Relaxed structures from a DFT study of interstitial H near the interface of SiO2 on the polar faces of 4H-SiC

They can include metastable forms and reference structures, such as a clean host or a free molecule. Learned potentials proposed many of the starting structures, and made any amorphous part.

A periodic cell (C91H9O63Si120, net moment 1 μB), relaxed in HSE06:
283
Lattice="11.0972 0 0 -0.4268 11.089 0 -0.8096 0.6209 25.9901" pbc="T T T"
C 4.054 4.637 0.535
C 7.976 1.061 0.736
C 4.947 1.642 0.67
C 6.161 6.883 0.701
C 8.288 9.047 0.71
C 2.344 10.545 0.735
C 10.868 0.118 0.776
C 1.896 2.384 0.788
C 10.026 3.06 0.808
C 7.04 3.906 0.786
C 0.985 5.301 0.771
C 9.199 6.079 0.821
C 3.174 7.581 0.818
C 0.198 8.291 0.82
C 5.314 9.815 0.8
Si 3.636 2.899 1.26
Si 5.741 5.144 1.297
Si 2.757 5.826 1.272
Si 7.042 10.335 1.279
Si 1.481 0.655 1.384
Si 6.609 2.188 1.362
Si 0.616 3.579 1.414
Si 8.746 4.33 1.402
Si 7.864 7.334 1.351
Si 4.888 8.089 1.37
Si 1.906 8.818 1.373
Si 9.996 9.504 1.387
Si 4.048 11.043 1.368
Si 9.646 1.37 1.508
Si -0.213 6.591 1.463
C 6.605 2.157 3.246
C 3.629 2.899 3.184
C 5.736 5.119 3.202
C 2.758 5.827 3.191
C 7.885 7.325 3.238
C 4.894 8.075 3.249
C 7.043 10.318 3.199
C 4.043 11.037 3.249
C 1.482 0.665 3.266
C 9.611 1.39 3.341
C 0.627 3.61 3.287
C 8.744 4.362 3.273
C -0.211 6.576 3.312
C 1.909 8.814 3.26
C 10.009 9.525 3.269
Si 4.46 6.343 3.849
Si 6.603 8.577 3.849
Si 6.179 0.433 3.866
Si 3.195 1.178 3.867
Si 0.221 1.893 3.928
Si 8.308 2.637 3.897
Si 5.319 3.392 3.852
Si 2.348 4.117 3.858
Si 10.453 4.847 3.906
Si 7.446 5.601 3.859
Si 1.506 7.076 3.876
Si 9.589 7.809 3.897
Si 3.616 9.31 3.88
Si 0.626 10.029 3.896
Si 8.733 10.753 3.905
C 4.463 6.345 5.746
C 6.6 8.57 5.746
C 6.176 0.42 5.758
C 3.191 1.173 5.768
C 0.208 1.897 5.802
C 8.304 2.635 5.776
C 5.32 3.384 5.751
C 2.349 4.121 5.758
C 10.45 4.851 5.782
C 7.449 5.6 5.751
C 1.5 7.076 5.766
C 9.591 7.811 5.778
C 3.615 9.307 5.772
C 0.626 10.033 5.787
C 8.73 10.757 5.784
Si 1.488 0.67 6.411
Si 9.585 1.397 6.389
Si 6.592 2.14 6.381
Si 3.621 2.892 6.398
Si 0.645 3.628 6.391
Si 8.733 4.364 6.378
Si 5.738 5.114 6.369
Si 2.77 5.845 6.394
Si -0.21 6.581 6.379
Si 7.871 7.331 6.368
Si 4.893 8.07 6.379
Si 1.914 8.802 6.399
Si 10.015 9.535 6.405
Si 7.022 10.281 6.401
Si 4.044 11.028 6.397
C 5.732 5.115 8.249
C 7.866 7.336 8.242
C 1.484 0.674 8.298
C 9.581 1.394 8.26
C 6.586 2.129 8.263
C 3.62 2.887 8.293
C 0.648 3.63 8.266
C 8.735 4.36 8.254
C 2.764 5.844 8.288
C -0.208 6.585 8.252
C 4.892 8.068 8.271
C 1.912 8.801 8.286
C 10.015 9.539 8.287
C 7.019 10.284 8.29
C 4.04 11.025 8.292
Si 6.996 3.86 8.839
Si 9.166 6.118 8.828
Si 7.879 0.922 8.918
Si 4.888 1.655 8.945
Si 1.915 2.405 8.929
Si 10.044 3.108 8.852
Si 4.039 4.611 8.922
Si 1.057 5.349 8.915
Si 6.168 6.835 8.892
Si 3.193 7.569 8.92
Si 0.202 8.304 8.904
Si 8.3 9.049 8.905
Si 5.313 9.788 8.925
Si 2.337 10.527 8.919
Si -0.66 11.27 8.91
C 10.054 3.096 10.711
C 6.985 3.85 10.688
C 9.164 6.123 10.673
C 7.88 0.926 10.826
C 1.91 2.413 10.831
C 4.041 4.612 10.826
C 1.054 5.345 10.821
C 6.167 6.833 10.786
C 3.195 7.571 10.823
C 0.195 8.298 10.791
C 8.297 9.048 10.797
C 5.311 9.787 10.826
C 2.329 10.528 10.804
C -0.667 11.278 10.799
C 4.883 1.653 10.87
Si 8.734 4.357 11.092
Si 1.473 0.679 11.406
Si 5.774 5.095 11.389
Si -0.256 6.563 11.396
Si 7.884 7.301 11.386
Si 1.898 8.802 11.417
Si 10.015 9.546 11.393
Si 7.022 10.283 11.437
Si 9.588 1.429 11.453
Si 6.608 2.167 11.452
Si 3.603 2.905 11.5
Si 0.605 3.624 11.456
Si 2.766 5.846 11.454
Si 4.902 8.063 11.463
Si 4.023 11.001 11.479
C 8.739 4.34 12.814
C 1.475 0.681 13.261
C 5.818 5.084 13.269
C -0.286 6.533 13.294
C 7.9 7.27 13.279
C 1.876 8.798 13.288
C 10.015 9.56 13.26
C 7.019 10.282 13.323
C 9.582 1.455 13.427
C 6.62 2.179 13.382
C 0.562 3.628 13.406
C 2.783 5.861 13.357
C 4.917 8.057 13.403
C 4.018 10.981 13.398
C 3.582 2.925 13.459
Si 10.193 4.794 13.842
Si 7.638 5.438 13.79
Si 9.595 7.816 13.839
Si 8.356 2.884 13.872
Si 4.553 6.3 13.919
Si 1.419 7.074 13.89
Si 0.617 10.048 13.878
Si 8.728 10.777 13.923
Si 6.167 0.43 13.959
Si 3.161 1.15 13.954
Si 0.223 1.876 13.987
Si 5.347 3.417 13.958
Si 2.244 4.198 14.038
Si 6.662 8.528 13.951
Si 3.552 9.216 14.028
C 8.72 4.409 15.13
H 1.256 7.147 15.336
O 4.785 6.163 15.548
O 9.537 7.945 15.469
O 0.668 10.218 15.522
O 6.053 0.434 15.575
O 2.951 1.033 15.584
O 0.423 1.662 15.647
O 5.503 3.63 15.589
O 6.986 8.562 15.581
O 3.312 8.938 15.643
O 8.731 10.514 15.553
O 1.983 4.483 15.654
Si 8.481 9.003 16.111
Si 1.527 0.55 16.204
H 8.703 4.45 16.215
Si 5.172 4.914 16.514
Si 6.207 0.745 17.135
H 10.386 1.755 17.087
Si 2.384 5.133 17.09
O 2.419 6.748 17.084
Si 3.049 8.245 17.099
O 7.437 1.77 17.308
O 3.865 4.574 17.4
O 4.876 1.459 17.734
O 6.253 5.273 17.652
O 8.731 8.941 17.678
O 4.502 8.187 17.786
O 1.223 11.506 17.804
O 9.999 1.542 17.945
O 6.048 10.403 17.857
O 2.052 9.097 18.047
O 1.494 4.586 18.324
Si 8.588 2.156 18.371
O 8.696 3.777 18.495
Si 5.552 9.064 18.622
O 8.923 6.472 18.696
Si 8.355 7.976 18.908
Si 1.455 10.326 18.914
O 6.746 8.054 19.014
Si 4.53 2.213 19.127
O 2.965 2.586 19.249
Si 5.853 5.034 19.244
O 5.45 3.483 19.411
Si 8.671 5.067 19.474
Si 1.866 3.691 19.637
O 0.028 10.045 19.604
H 4.807 5.935 19.719
O 8.14 1.469 19.767
O 4.844 9.549 19.978
O 7.198 5.219 20.125
O 2.488 10.653 20.145
O 0.502 2.999 20.168
O 9 8.601 20.231
O 4.935 1.159 20.275
O 9.761 4.845 20.637
Si 4.04 10.76 20.649
Si 10.049 9.7 20.757
O 2.435 4.604 20.877
Si 8.642 1.169 21.264
Si -0.537 3.587 21.275
O 9.208 10.976 21.282
O 9.518 2.454 21.726
O 1.027 6.635 21.681
O -0.257 9.002 21.976
O 7.321 0.962 22.198
Si 1.637 5.205 22.159
O 4.525 10.678 22.203
O 0.393 4.188 22.475
Si 0.235 7.645 22.669
Si 5.612 11.547 23.071
O 10.058 6.832 23.263
Si 2.739 8.928 23.433
O 2.495 5.467 23.506
O 5.168 1.558 23.839
O 1.352 8.091 23.776
O 8.898 4.487 24.137
O 2.479 10.356 24.122
O 4.055 8.422 24.233
O 9.78 2.049 24.342
O 4.191 3.757 24.276
O 4.975 6.103 24.305
O 6.729 8.259 24.31
O 8.725 10.404 24.348
O 6.176 10.668 24.289
O 0.014 11.256 24.339
O 2.569 1.726 24.445
Si 9.655 5.902 24.515
Si 3.641 5.207 24.632
Si 4.071 2.255 24.779
Si 5.323 7.596 24.822
Si 7.335 9.7 24.846
Si 1.521 11.381 24.881
Si 9.652 11.644 24.906
Si 8.822 3.141 25.072
O 7.461 2.167 25.348
O -0.029 5.727 25.333
O 8.596 6.771 25.383
H 1.009 3.025 25.685
H 6.259 4.509 25.681
H 2.328 8.218 25.724
H -0.616 8.867 25.715
H 4.45 10.422 25.699

A periodic cell (C91H9O63Si120, charge -1), relaxed in HSE06:
283
Lattice="11.0972 0 0 -0.4268 11.089 0 -0.8096 0.6209 25.9901" pbc="T T T"
C 4.088 4.666 0.558
C 4.981 1.643 0.699
C 0.995 5.299 0.738
C 6.207 6.888 0.69
C 3.145 7.621 0.743
C 8.328 9.07 0.73
C 10.923 0.127 0.798
C 8.013 1.044 0.772
C 1.946 2.391 0.786
C 10.054 3.054 0.825
C 7.075 3.903 0.801
C 5.349 9.824 0.804
C 2.387 10.546 0.786
C 9.218 6.066 0.859
C 0.21 8.309 0.875
Si 3.689 2.935 1.249
Si 2.785 5.838 1.237
Si 5.764 5.15 1.279
Si 4.9 8.085 1.318
Si 7.074 10.334 1.3
Si 1.533 0.668 1.393
Si 6.639 2.19 1.371
Si 0.65 3.58 1.403
Si 8.769 4.322 1.426
Si 7.89 7.345 1.354
Si 1.922 8.833 1.419
Si 10.023 9.524 1.417
Si 4.088 11.054 1.388
Si 9.684 1.367 1.528
Si -0.191 6.59 1.461
C 3.656 2.907 3.194
C 5.765 5.127 3.208
C 2.77 5.844 3.183
C 7.91 7.333 3.249
C 4.907 8.077 3.225
C 7.065 10.32 3.221
C 1.514 0.675 3.283
C 6.634 2.161 3.264
C 0.655 3.614 3.288
C 8.768 4.359 3.298
C -0.189 6.577 3.32
C 1.93 8.82 3.295
C 10.032 9.539 3.298
C 4.073 11.042 3.272
C 9.64 1.393 3.364
Si 2.375 4.127 3.85
Si 4.479 6.347 3.833
Si 6.618 8.577 3.843
Si 6.204 0.439 3.879
Si 3.225 1.19 3.874
Si 0.25 1.901 3.936
Si 8.332 2.639 3.911
Si 5.345 3.403 3.852
Si 10.478 4.849 3.91
Si 7.467 5.606 3.862
Si 1.524 7.079 3.885
Si 9.612 7.814 3.902
Si 3.642 9.313 3.885
Si 0.649 10.043 3.912
Si 8.754 10.759 3.922
C 4.479 6.352 5.745
C 6.196 0.426 5.774
C 3.212 1.18 5.781
C 0.229 1.904 5.814
C 8.324 2.639 5.793
C 5.341 3.391 5.76
C 2.369 4.13 5.761
C 10.47 4.856 5.791
C 7.468 5.606 5.761
C 1.516 7.082 5.778
C 9.61 7.816 5.789
C 6.614 8.574 5.75
C 3.635 9.312 5.782
C 0.645 10.043 5.804
C 8.747 10.763 5.803
Si 1.509 0.679 6.418
Si 9.604 1.403 6.397
Si 6.61 2.147 6.388
Si 3.641 2.9 6.398
Si 0.666 3.636 6.394
Si 8.751 4.371 6.382
Si 5.755 5.122 6.367
Si 2.788 5.851 6.394
Si -0.193 6.587 6.384
Si 7.887 7.337 6.37
Si 4.91 8.074 6.381
Si 1.932 8.808 6.403
Si 10.033 9.541 6.413
Si 7.037 10.285 6.407
Si 4.063 11.034 6.402
C 7.879 7.344 8.25
C 1.498 0.681 8.308
C 9.595 1.4 8.271
C 6.599 2.136 8.273
C 3.634 2.895 8.3
C 0.662 3.637 8.273
C 8.748 4.368 8.263
C 5.745 5.123 8.255
C 2.778 5.851 8.294
C -0.196 6.592 8.261
C 4.905 8.074 8.279
C 1.925 8.808 8.294
C 10.028 9.545 8.299
C 7.031 10.29 8.301
C 4.053 11.031 8.301
Si 7.007 3.868 8.843
Si 9.178 6.126 8.833
Si 7.891 0.928 8.924
Si 4.901 1.661 8.949
Si 1.928 2.412 8.932
Si 10.056 3.116 8.855
Si 4.053 4.618 8.924
Si 1.069 5.357 8.917
Si 6.181 6.841 8.896
Si 3.206 7.577 8.922
Si 0.215 8.311 8.91
Si 8.312 9.056 8.912
Si 5.325 9.793 8.93
Si 2.349 10.533 8.924
Si -0.647 11.277 8.917
C 10.06 3.103 10.715
C 6.991 3.857 10.695
C 9.171 6.131 10.681
C 7.888 0.934 10.835
C 1.919 2.42 10.836
C 4.05 4.619 10.83
C 1.061 5.353 10.824
C 6.175 6.84 10.794
C 3.203 7.58 10.826
C 0.204 8.305 10.8
C 8.304 9.056 10.807
C 5.318 9.794 10.835
C 2.337 10.535 10.812
C -0.659 11.285 10.808
C 4.891 1.659 10.878
Si 8.741 4.364 11.096
Si 1.481 0.686 11.411
Si 5.781 5.103 11.395
Si 2.774 5.855 11.448
Si -0.249 6.571 11.4
Si 7.891 7.309 11.393
Si 1.906 8.81 11.422
Si 10.022 9.552 11.4
Si 7.027 10.291 11.445
Si 9.596 1.436 11.458
Si 6.614 2.174 11.46
Si 3.611 2.91 11.502
Si 0.611 3.63 11.453
Si 4.908 8.071 11.468
Si 4.029 11.007 11.486
C 8.741 4.347 12.819
C 1.478 0.687 13.267
C 5.821 5.092 13.277
C 2.788 5.871 13.344
C -0.283 6.541 13.301
C 7.904 7.278 13.287
C 1.879 8.806 13.296
C 10.018 9.567 13.268
C 7.019 10.292 13.333
C 9.585 1.463 13.432
C 6.622 2.188 13.395
C 0.564 3.632 13.396
C 4.918 8.065 13.409
C 4.017 10.988 13.406
C 3.585 2.929 13.46
Si 10.198 4.8 13.843
Si 7.642 5.445 13.796
Si 8.359 2.891 13.879
Si 4.552 6.308 13.919
Si 1.425 7.079 13.888
Si 9.597 7.824 13.851
Si 0.618 10.056 13.886
Si 8.729 10.786 13.929
Si 6.163 0.438 13.973
Si 3.159 1.155 13.966
Si 0.227 1.883 13.989
Si 5.347 3.426 13.967
Si 2.246 4.207 14.011
Si 6.662 8.535 13.957
Si 3.553 9.223 14.042
C 8.728 4.416 15.135
H 1.268 7.152 15.334
O 9.532 7.958 15.481
O 0.662 10.226 15.53
O 6.016 0.441 15.586
O 2.943 1.034 15.596
O 0.425 1.673 15.649
O 5.486 3.645 15.598
O 1.97 4.511 15.609
O 4.759 6.173 15.55
O 6.979 8.571 15.586
O 8.728 10.524 15.557
O 3.312 8.941 15.659
Si 8.472 9.016 16.12
Si 1.517 0.555 16.224
H 8.713 4.457 16.22
Si 5.133 4.925 16.523
H 10.354 1.809 17.043
Si 6.149 0.769 17.148
Si 2.34 5.145 17.054
O 2.397 6.76 17.09
Si 3.028 8.258 17.12
O 7.386 1.787 17.298
O 3.814 4.58 17.388
O 4.822 1.495 17.738
O 6.198 5.3 17.666
O 8.7 8.967 17.688
O 4.464 8.214 17.84
O 1.195 11.502 17.825
O 9.959 1.573 17.889
O 5.983 10.433 17.881
O 2.02 9.107 18.055
O 1.378 4.546 18.195
Si 8.55 2.17 18.348
O 8.628 3.792 18.467
O 8.854 6.491 18.66
Si 5.507 9.104 18.677
Si 8.316 7.998 18.917
Si 1.434 10.325 18.949
O 6.711 8.097 19.039
Si 4.457 2.247 19.134
O 2.894 2.633 19.24
Si 5.793 5.062 19.259
O 5.383 3.515 19.414
Si 8.61 5.086 19.443
Si 1.749 3.723 19.557
O 0.022 10.012 19.649
O 8.134 1.457 19.735
H 4.753 5.969 19.731
O 4.83 9.599 20.043
O 0.415 2.991 20.105
O 7.15 5.24 20.12
O 8.979 8.596 20.238
O 2.464 10.654 20.175
O 4.866 1.199 20.28
O 9.719 4.867 20.578
O 2.232 4.775 20.692
Si 4.005 10.806 20.715
Si 10.03 9.679 20.799
Si 8.628 1.166 21.242
Si -0.599 3.604 21.23
O 9.208 10.987 21.268
O 9.463 2.474 21.702
O 1.078 6.746 21.991
O -0.348 8.971 22.047
Si 1.597 5.209 22.133
O 7.314 0.935 22.156
O 4.469 10.769 22.267
O 0.318 4.218 22.407
Si 0.036 7.633 22.851
Si 5.633 11.575 23.098
O 9.85 6.691 23.185
O 2.619 5.004 23.307
O 5.344 1.687 23.871
O 8.844 4.403 24.135
O 5.198 6.109 24.243
O 0.654 8.102 24.266
O 6.997 8.243 24.344
H 4.666 8.686 24.253
O 6.24 10.65 24.266
O 2.838 1.448 24.382
O 9.878 2.047 24.359
O 3.015 7.072 24.411
O 2.452 9.862 24.416
O 8.82 10.436 24.367
O 0.143 11.251 24.374
O 4.253 3.862 24.489
Si 3.651 5.447 24.538
Si 9.595 5.813 24.51
Si 4.172 2.32 24.793
Si 5.512 7.614 24.774
Si 2.152 8.306 24.883
Si 7.431 9.727 24.852
Si 1.667 11.203 24.919
Si 9.774 11.648 24.924
Si 8.864 3.088 25.093
O -0.066 5.635 25.308
O 7.543 2.087 25.384
O 8.592 6.675 25.429
H 1.061 3.021 25.681
H 6.28 4.515 25.695
H 4.507 10.455 25.702
H -0.604 8.894 25.773

A periodic cell (C91H9O63Si120, charge -1), relaxed in HSE06:
283
Lattice="11.0972 0 0 -0.4268 11.089 0 -0.8096 0.6209 25.9901" pbc="T T T"
C 4.042 4.648 0.536
C 3.148 7.645 0.648
C 4.913 1.668 0.71
C 0.946 5.317 0.74
C 6.132 6.873 0.726
C 8.245 9.063 0.716
C 2.317 10.592 0.742
C 10.832 0.139 0.787
C 7.932 1.066 0.776
C 1.875 2.405 0.784
C 9.989 3.07 0.813
C 7.014 3.906 0.813
C 9.163 6.092 0.817
C 0.165 8.315 0.817
C 5.303 9.797 0.866
Si 2.737 5.864 1.177
Si 3.631 2.901 1.252
Si 5.714 5.139 1.313
Si 1.885 8.856 1.339
Si 7.011 10.343 1.315
Si 1.457 0.681 1.381
Si 6.549 2.191 1.379
Si 0.59 3.592 1.397
Si 8.714 4.339 1.408
Si -0.244 6.608 1.443
Si 7.829 7.347 1.352
Si 4.855 8.088 1.372
Si 9.959 9.524 1.382
Si 4.035 11.076 1.36
Si 9.61 1.383 1.519
C 2.732 5.855 3.14
C 3.599 2.915 3.196
C 5.711 5.123 3.22
C 7.859 7.335 3.244
C 1.89 8.824 3.238
C 7.021 10.327 3.229
C 1.457 0.681 3.271
C 6.583 2.166 3.274
C 0.603 3.623 3.28
C 8.72 4.373 3.282
C -0.238 6.587 3.3
C 4.857 8.072 3.254
C 9.983 9.537 3.271
C 4.018 11.043 3.263
C 9.588 1.403 3.356
Si 2.326 4.137 3.833
Si 4.429 6.346 3.841
Si 6.574 8.583 3.849
Si 6.151 0.443 3.876
Si 3.175 1.191 3.864
Si 0.2 1.907 3.927
Si 8.282 2.647 3.905
Si 5.292 3.396 3.859
Si 10.431 4.858 3.898
Si 7.42 5.609 3.862
Si 1.484 7.088 3.851
Si 9.565 7.819 3.891
Si 3.591 9.322 3.875
Si 0.605 10.041 3.882
Si 8.712 10.765 3.914
C 2.329 4.137 5.749
C 4.439 6.348 5.746
C 6.157 0.425 5.772
C 3.172 1.181 5.774
C 0.191 1.907 5.806
C 8.288 2.642 5.788
C 5.301 3.39 5.763
C 10.432 4.86 5.78
C 7.43 5.606 5.758
C 1.482 7.084 5.753
C 9.572 7.817 5.778
C 6.578 8.573 5.751
C 3.594 9.311 5.774
C 0.61 10.039 5.782
C 8.714 10.764 5.795
Si 1.472 0.677 6.407
Si 9.57 1.405 6.391
Si 6.574 2.146 6.384
Si 3.6 2.901 6.392
Si 0.629 3.638 6.385
Si 8.717 4.371 6.378
Si 5.717 5.119 6.368
Si 2.749 5.853 6.388
Si -0.226 6.589 6.371
Si 7.853 7.337 6.367
Si 4.872 8.074 6.376
Si 1.896 8.807 6.392
Si 10.001 9.541 6.402
Si 7.003 10.286 6.402
Si 4.024 11.034 6.396
C 7.855 7.34 8.245
C 1.471 0.677 8.3
C 9.57 1.397 8.266
C 6.574 2.133 8.269
C 3.605 2.893 8.294
C 0.636 3.635 8.265
C 8.724 4.365 8.259
C 5.719 5.119 8.253
C 2.75 5.849 8.288
C -0.219 6.589 8.251
C 4.879 8.071 8.273
C 1.899 8.804 8.286
C 10.004 9.542 8.289
C 7.007 10.286 8.296
C 4.027 11.028 8.296
Si 6.985 3.864 8.839
Si 9.156 6.122 8.827
Si 7.868 0.924 8.919
Si 4.875 1.658 8.943
Si 1.902 2.407 8.927
Si 10.033 3.111 8.852
Si 4.026 4.615 8.92
Si 1.045 5.353 8.913
Si 6.157 6.838 8.891
Si 3.181 7.572 8.919
Si 0.191 8.307 8.903
Si 8.29 9.052 8.905
Si 5.301 9.79 8.924
Si 2.325 10.529 8.917
Si -0.671 11.272 8.911
C 10.049 3.096 10.713
C 6.979 3.85 10.69
C 9.159 6.124 10.676
C 7.874 0.926 10.83
C 1.903 2.413 10.834
C 4.034 4.612 10.828
C 1.048 5.345 10.823
C 6.162 6.833 10.787
C 3.189 7.571 10.825
C 0.19 8.297 10.793
C 8.292 9.048 10.8
C 5.305 9.787 10.829
C 2.323 10.527 10.806
C -0.673 11.277 10.803
C 4.875 1.654 10.872
Si 8.729 4.357 11.092
Si 1.469 0.677 11.407
Si 5.768 5.095 11.388
Si -0.261 6.563 11.397
Si 7.879 7.301 11.387
Si 1.893 8.801 11.418
Si 10.01 9.545 11.395
Si 7.017 10.282 11.439
Si 9.584 1.428 11.456
Si 6.602 2.166 11.452
Si 3.597 2.904 11.502
Si 0.6 3.624 11.457
Si 2.761 5.846 11.455
Si 4.898 8.062 11.463
Si 4.018 11 11.479
C 8.738 4.337 12.815
C 1.476 0.676 13.263
C 5.817 5.079 13.266
C -0.286 6.53 13.297
C 7.9 7.267 13.281
C 1.877 8.794 13.291
C 10.015 9.556 13.264
C 7.021 10.277 13.326
C 9.582 1.451 13.434
C 6.62 2.175 13.383
C 0.562 3.626 13.41
C 2.783 5.858 13.361
C 4.92 8.052 13.402
C 4.019 10.978 13.4
C 3.581 2.92 13.463
Si 10.192 4.791 13.843
Si 7.637 5.434 13.79
Si 9.595 7.812 13.842
Si 8.355 2.88 13.874
Si 4.556 6.295 13.921
Si 1.42 7.071 13.894
Si 0.617 10.044 13.88
Si 8.729 10.771 13.93
Si 6.17 0.424 13.963
Si 3.162 1.144 13.96
Si 0.228 1.871 13.989
Si 5.349 3.413 13.958
Si 2.245 4.195 14.042
Si 6.665 8.524 13.958
Si 3.557 9.211 14.026
C 8.719 4.407 15.131
H 1.259 7.142 15.342
O 4.8 6.155 15.547
O 9.542 7.936 15.471
O 0.669 10.208 15.524
O 6.07 0.418 15.577
O 2.957 1.015 15.588
O 0.444 1.655 15.646
O 5.52 3.626 15.586
O 6.995 8.554 15.587
O 3.333 8.925 15.639
O 8.736 10.502 15.56
O 1.992 4.477 15.658
Si 8.49 8.992 16.125
Si 1.535 0.533 16.218
H 8.701 4.447 16.216
Si 5.192 4.908 16.517
H 10.426 1.799 17.023
Si 6.232 0.729 17.14
Si 2.406 5.122 17.095
O 2.45 6.736 17.08
Si 3.102 8.225 17.098
O 7.469 1.749 17.302
O 3.886 4.56 17.396
O 4.9 1.454 17.718
O 6.275 5.266 17.652
O 8.756 8.924 17.69
O 4.568 8.153 17.758
O 1.233 11.47 17.815
O 10.05 1.56 17.879
O 6.071 10.388 17.863
O 2.127 9.088 18.05
Si 8.638 2.136 18.35
O 1.522 4.573 18.329
O 8.718 3.759 18.488
Si 5.582 9.044 18.632
O 8.953 6.453 18.697
Si 8.399 7.961 18.935
Si 1.502 10.294 18.929
O 6.79 8.056 19.045
Si 4.568 2.187 19.13
Si 5.889 5.008 19.248
O 3.009 2.583 19.256
O 5.499 3.454 19.396
Si 8.708 5.044 19.476
Si 1.904 3.683 19.649
O 0.097 9.936 19.62
O 8.246 1.405 19.73
H 4.838 5.901 19.726
O 4.83 9.508 19.962
O 7.234 5.201 20.124
O 4.988 1.112 20.242
O 0.545 2.974 20.165
O 2.513 10.649 20.157
O 9.068 8.554 20.261
O 9.804 4.813 20.628
Si 4.066 10.732 20.67
Si -0.958 9.631 20.805
O 2.454 4.614 20.876
Si 8.731 1.104 21.238
Si -0.494 3.557 21.279
O 9.339 10.947 21.271
O 9.564 2.417 21.708
O 1.077 6.63 21.79
O 7.416 0.811 22.116
O -0.192 8.951 22.054
Si 1.683 5.177 22.199
O 4.546 10.641 22.204
O 0.426 4.16 22.478
Si 0.214 7.575 22.779
Si 5.626 11.609 22.985
O 9.964 6.763 23.214
O 5.296 1.857 23.397
O 2.566 5.393 23.524
O 8.783 4.478 24.141
O 1.143 7.844 24.075
O 2.533 1.69 24.287
O 9.695 2.057 24.342
O 5.05 6.01 24.341
O 3.898 8.217 24.295
O 6.6 8.332 24.313
O 2.248 10.103 24.291
O 6.124 10.793 24.3
O 4.179 3.627 24.405
O 8.664 10.419 24.364
O -0.039 11.291 24.361
Si 9.556 5.884 24.501
Si 4.157 2 24.667
Si 3.707 5.094 24.651
Si 5.271 7.537 24.846
Si 2.401 8.583 24.782
Si 7.237 9.765 24.846
Si 1.497 11.401 24.863
Si 9.601 11.661 24.911
H 3.968 11.659 24.969
Si 8.742 3.139 25.084
O -0.138 5.673 25.323
O 7.391 2.17 25.386
O 8.521 6.787 25.37
H 1.012 3.028 25.678
H 6.222 4.496 25.709
H -0.67 8.894 25.713
H 4.482 10.407 25.765
